Relaxed point defects in Mn3Ga (I4/mmm)

Each is one defect in a periodic cell, named by the atoms that it adds and removes. Nearby atoms may have rearranged, and its site needn't be the most stable one. Unless it was free, the lattice is the bulk crystal's, which may come from another functional.

One Ga vacancy (Ga15Mn48, net moment 56.5 μB), relaxed in r2SCAN:
63
Lattice="0 7.979 7.2392 7.979 0 7.2392 15.9579 15.9579 14.4785" pbc="T T T"
Mn 2.015 2.015 3.62
Ga 3.989 3.989 3.62
Mn 5.985 3.988 5.436
Mn 3.988 5.985 5.436
Mn 3.989 3.989 7.239
Mn 7.979 3.989 7.239
Ga 5.993 5.993 7.224
Mn 3.989 7.979 7.239
Mn 5.985 3.991 9.043
Mn 3.991 5.985 9.043
Mn 7.979 5.993 9.035
Mn 5.993 7.979 9.035
Ga 7.979 4.007 10.859
Mn 5.986 5.986 10.859
Mn 9.972 5.986 10.859
Ga 4.007 7.979 10.859
Ga 7.979 7.979 10.859
Ga 11.951 7.979 10.859
Mn 5.986 9.972 10.859
Mn 9.972 9.972 10.859
Ga 7.979 11.951 10.859
Ga 11.968 11.968 10.859
Mn 9.965 7.979 12.683
Mn 7.979 9.965 12.683
Mn 11.967 9.973 12.675
Mn 9.973 11.967 12.675
Mn 13.964 11.97 12.675
Mn 11.97 13.964 12.675
Ga 9.965 9.965 14.493
Ga 13.972 9.965 14.463
Mn 11.968 11.968 14.478
Mn 15.958 11.968 14.478
Ga 9.965 13.972 14.463
Ga 13.972 13.972 14.493
Mn 11.968 15.958 14.478
Mn 15.958 15.958 14.544
Mn 11.97 9.973 16.282
Mn 15.958 9.965 16.274
Mn 9.973 11.97 16.282
Mn 13.964 11.967 16.282
Mn 11.967 13.964 16.282
Mn 9.965 15.958 16.274
Mn 15.958 13.982 16.356
Mn 13.982 15.958 16.356
Mn 17.933 15.958 16.356
Mn 15.958 17.933 16.356
Mn 13.942 13.942 18.098
Mn 17.973 13.942 18.098
Mn 13.942 17.973 18.098
Mn 15.958 13.982 19.84
Mn 13.982 15.958 19.84
Mn 17.933 15.958 19.84
Mn 15.958 17.933 19.84
Mn 21.951 15.958 19.922
Mn 19.949 17.952 19.914
Mn 17.952 19.949 19.914
Mn 15.958 21.951 19.922
Mn 15.958 15.958 21.652
Ga 17.944 17.944 21.703
Ga 21.951 17.944 21.733
Ga 17.944 21.951 21.733
Mn 19.946 17.952 23.521
Mn 17.952 19.946 23.521
